Relaxed point defects in Al2GeS4 (I4)

Each is one defect in a periodic cell, named by the atoms that it adds and removes. Nearby atoms may have rearranged, and its site needn't be the most stable one. Unless it was free, the lattice is the bulk crystal's, which may come from another functional.

P in place of one S atom (Al16Ge8PS31, charge -1), loosely relaxed in r2SCAN+rVV10:
56
Lattice="-7.1158 7.1158 -5.9786 7.1158 7.1158 -5.9786 -7.1158 -7.1158 -5.9786" pbc="T T T"
Ge -7.195 6.964 -17.022
S -8.352 4.763 -14.989
S -4.682 5.841 -14.917
Ge -3.714 3.568 -14.075
Ge -3.499 10.611 -14.064
Al -7.196 3.617 -13.472
Al -3.529 7.075 -13.413
S -6.011 4.86 -11.959
S -2.247 5.946 -11.952
S -1.068 9.353 -11.979
S -11.972 1.084 -11.934
S -4.853 1.083 -11.92
S -1.155 2.207 -11.874
S -8.211 2.284 -11.926
S -4.794 8.198 -11.893
Ge 0.215 6.911 -11.18
Ge -7.149 0.026 -11.093
Ge -6.995 7.114 -11.093
Al -10.682 -0.005 -10.455
Al 0.088 3.469 -10.464
Al -0.041 10.655 -10.45
Al -3.551 -0.002 -10.416
Al -7.087 3.559 -10.447
Al -3.414 7.112 -10.417
S -8.525 -2.478 -9
S -5.763 2.502 -8.953
S -1.228 4.619 -8.96
S -4.782 -1.14 -8.874
S -9.549 1.264 -8.942
S -2.428 1.292 -8.948
S 1.351 2.408 -8.896
S -8.396 4.649 -8.949
S -4.6 5.825 -8.942
S 2.493 5.786 -8.934
S -2.387 8.413 -8.95
S 1.265 9.569 -8.92
Ge -3.502 3.682 -8.113
Ge -4.162 -3.249 -7.709
Al -7.099 3.546 -7.455
Al -3.503 7.199 -7.477
Al -7.314 -3.577 -7.441
Al -3.534 0.083 -7.411
Al 0.047 3.538 -7.442
Al 3.556 7.103 -7.439
P -5.93 -2.302 -6.06
S -2.24 -1.094 -5.969
S -1.049 2.218 -5.963
S -6.003 4.845 -5.951
S -2.248 6.032 -5.97
S -4.785 1.167 -5.879
S 1.093 4.856 -5.918
S 4.817 5.961 -5.929
Al -0.043 3.561 -4.452
Al -3.505 -0.025 -4.436
S -2.461 1.292 -2.928
S 1.204 2.461 -2.913

P in place of one S atom (Al16Ge8PS31, charge +1), relaxed in r2SCAN+rVV10:
56
Lattice="-7.1158 7.1158 -5.9786 7.1158 7.1158 -5.9786 -7.1158 -7.1158 -5.9786" pbc="T T T"
S -8.408 4.683 -14.869
S -4.691 5.844 -14.902
Ge -3.574 3.524 -14.142
Al -3.442 7.051 -13.497
Al -7.113 3.543 -13.401
S -2.206 5.737 -11.976
S -11.998 1.139 -11.938
S -4.905 1.071 -11.907
S -8.229 2.249 -11.923
S -1.109 2.279 -11.944
S -5.925 4.757 -11.895
S -4.631 8.088 -11.88
S -1.015 9.318 -11.865
Ge -7.227 -0.044 -11.091
Ge -0.047 0.094 -11.086
Ge -6.791 6.984 -11.041
Ge 0.425 7.552 -10.774
Al -10.718 0.019 -10.44
Al -3.629 -0.022 -10.397
Al -7.118 3.501 -10.406
Al -0.205 3.723 -10.443
Al -3.339 7.021 -10.357
Al -0.009 10.771 -10.432
S -8.579 -2.598 -9.203
S 1.311 2.623 -9.127
S -9.527 1.275 -8.967
S -4.632 5.804 -8.959
S 2.472 5.841 -8.98
S 1.326 9.634 -8.962
S -2.478 1.287 -8.936
S -5.839 2.404 -8.898
S -8.414 4.638 -8.924
S -2.387 8.397 -8.882
S -4.676 -1.321 -8.835
S -1.44 4.618 -8.8
Ge -3.513 -3.513 -8.069
Ge 3.515 3.651 -8.137
Ge -3.607 3.499 -8.016
Al -7.31 -3.564 -7.609
Al 0.021 3.505 -7.485
Al -3.469 -0.049 -7.408
Al -7.117 3.54 -7.429
Al -3.595 7.133 -7.438
Al 3.536 7.105 -7.398
P -7.149 -1.644 -6.11
S -0.899 2.045 -6.034
S 1.083 4.837 -5.993
S -6.044 4.903 -5.971
S -2.229 -1.213 -5.936
S -4.64 1.176 -5.851
S -2.319 6.015 -5.949
S 4.812 5.991 -5.895
Al 0.036 3.451 -4.557
Al -3.349 -0.036 -4.409
S -2.371 1.246 -2.855
S 1.306 2.505 -2.937

P in place of one S atom (Al16Ge8PS31, charge +3), relaxed in r2SCAN+rVV10:
56
Lattice="-7.1158 7.1158 -5.9786 7.1158 7.1158 -5.9786 -7.1158 -7.1158 -5.9786" pbc="T T T"
Ge -6.927 7.292 -17.043
S -4.64 5.844 -14.902
S -8.579 4.715 -14.753
Ge -3.761 3.553 -14.123
Ge -3.438 10.563 -13.963
Al -3.497 7.101 -13.4
Al -7.21 3.552 -13.335
S -4.84 1.151 -11.989
S -11.843 1.188 -11.895
S -0.925 2.448 -11.852
S -6.012 4.845 -11.902
S -4.858 8.195 -11.949
S -1.2 9.584 -11.865
S -8.214 2.234 -11.828
S -2.174 6.09 -11.806
Ge -7.088 -0.021 -11.091
Al -3.422 0.15 -10.571
Ge -0.641 7.604 -10.606
Al -10.575 0.008 -10.4
Al -7.044 3.513 -10.365
Al 0.306 3.628 -10.355
Al -3.672 7.097 -10.409
Al -0.115 10.914 -10.379
S -4.643 -1.257 -9.176
S -8.451 -2.444 -8.979
S -1.112 4.726 -8.972
S -2.489 8.493 -8.998
S 1.144 9.646 -8.975
S -9.44 1.242 -8.875
S -2.419 1.329 -8.928
S 1.415 2.38 -8.871
S -8.371 4.652 -8.923
S -5.705 2.488 -8.8
S 2.506 5.624 -8.784
S -4.656 5.846 -8.841
Ge -3.916 -3.305 -8.3
Ge -3.48 3.67 -8.107
Al -7.151 -3.531 -7.571
Al -3.399 -0.167 -7.614
Al 3.581 7.141 -7.481
Al 0.081 3.539 -7.444
Al -7.028 3.674 -7.405
Al -3.473 7.142 -7.409
P -5.455 -2.427 -6.194
S -5.352 -0.308 -6.05
S -2.203 -1.09 -5.952
S -1.103 2.237 -6.006
S 5.036 6.205 -6.021
S 1.139 4.835 -5.931
S -5.956 4.926 -5.865
S -2.203 6.003 -5.949
Ge 0.013 0.016 -5.126
Al -0.081 3.586 -4.527
Al -3.616 -0.322 -4.39
S -2.679 1.316 -3.162
S 1.309 2.455 -3.033

P in place of one S atom (Al16Ge8PS31, atomic moments summing to 0.5 μB), relaxed in r2SCAN+rVV10:
56
Lattice="-7.1158 7.1158 -5.9786 7.1158 7.1158 -5.9786 -7.1158 -7.1158 -5.9786" pbc="T T T"
S -8.449 4.649 -14.912
S -4.675 5.814 -14.904
Ge -3.585 3.588 -14.074
Ge -3.583 10.647 -14.079
Al -7.159 3.533 -13.432
Al -3.518 7.055 -13.407
S -11.996 1.119 -11.921
S -4.889 1.091 -11.927
S -8.236 2.242 -11.916
S -1.112 2.271 -11.91
S -6.008 4.81 -11.939
S -2.244 5.937 -11.936
S -4.81 8.177 -11.903
S -1.047 9.336 -11.936
Ge -7.172 -0.01 -11.087
Ge -0.062 0.049 -11.079
Ge -6.967 7.061 -11.089
Ge 0.343 7.268 -11.036
Al -10.71 0.005 -10.428
Al -3.581 0.014 -10.434
Al -7.124 3.531 -10.43
Al -0.032 3.595 -10.404
Al -3.465 7.064 -10.428
Al -0.029 10.699 -10.443
S -8.458 -2.49 -8.99
S 2.468 5.83 -8.967
S 1.29 9.593 -8.952
S -4.682 -1.273 -8.924
S -9.588 1.286 -8.928
S -2.46 1.3 -8.943
S -5.818 2.453 -8.928
S 1.3 2.465 -8.939
S -8.429 4.641 -8.947
S -1.337 4.642 -8.875
S -4.646 5.809 -8.941
S -2.467 8.424 -8.918
Ge -3.66 -3.533 -8.108
Ge -3.563 3.576 -8.082
Al -7.156 -3.582 -7.49
Al -3.528 -0.007 -7.438
Al -0.01 3.527 -7.431
Al -7.119 3.566 -7.449
Al -3.582 7.135 -7.443
Al 3.539 7.119 -7.436
P -6.123 -2.099 -5.98
S -2.266 -1.155 -5.962
S -1.058 2.178 -5.955
S -6.05 4.889 -5.952
S -4.709 1.209 -5.893
S 1.08 4.849 -5.949
S -2.295 6.018 -5.939
S 4.837 6.019 -5.936
Al -0.019 3.527 -4.482
Al -3.441 -0.011 -4.431
S 1.292 2.443 -2.981
S -2.421 1.289 -2.906

P in place of one S atom (Al16Ge8PS31, charge +2, atomic moments summing to 0.6 μB), relaxed in r2SCAN+rVV10:
56
Lattice="-7.1158 7.1158 -5.9786 7.1158 7.1158 -5.9786 -7.1158 -7.1158 -5.9786" pbc="T T T"
S -8.389 4.674 -14.854
S -4.708 5.812 -14.927
Ge -3.554 3.497 -14.177
Ge -10.597 3.579 -14.05
Al -3.505 7.055 -13.505
Al -7.111 3.483 -13.403
P -0.11 5.541 -11.981
S -2.251 5.772 -11.951
S -12.009 1.146 -11.941
S -4.912 1.073 -11.913
S -8.252 2.227 -11.926
S -1.107 2.357 -11.914
S -5.927 4.725 -11.915
S -4.686 8.087 -11.888
S -0.999 9.298 -11.867
Ge -7.232 -0.04 -11.09
Ge -0.024 0.098 -11.092
Ge -6.852 6.959 -11.06
Ge 0.507 7.682 -10.988
Al -10.733 0.024 -10.439
Al -3.627 -0.019 -10.408
Al -7.125 3.482 -10.418
Al -0.229 3.756 -10.364
Al -0.008 10.793 -10.43
Al -3.415 7.036 -10.344
S -8.554 -2.561 -9.143
S 1.285 2.627 -9.094
S -9.573 1.287 -8.951
S -2.46 1.3 -8.96
S 2.45 5.866 -9.005
S 1.289 9.532 -9.024
S -5.85 2.384 -8.904
S -8.424 4.633 -8.941
S -4.669 5.803 -8.938
S -2.385 8.372 -8.893
S -4.656 -1.327 -8.834
S -1.461 4.651 -8.744
Ge 3.479 3.655 -8.14
Ge -3.613 3.513 -8.022
Al -7.292 -3.598 -7.613
Al -7.104 3.561 -7.463
Al -3.416 -0.063 -7.447
Al -0.005 3.508 -7.446
Al -3.595 7.119 -7.427
Al 3.524 7.101 -7.399
S -0.944 2.066 -5.992
S 1.087 4.841 -5.979
S -6.049 4.901 -5.975
S -2.216 -1.216 -5.939
S -4.569 1.225 -5.877
S -2.33 6.006 -5.924
S 4.821 6.002 -5.906
Al 0.038 3.467 -4.54
Al -3.321 -0.044 -4.399
S 1.314 2.498 -2.937
S -2.355 1.249 -2.844
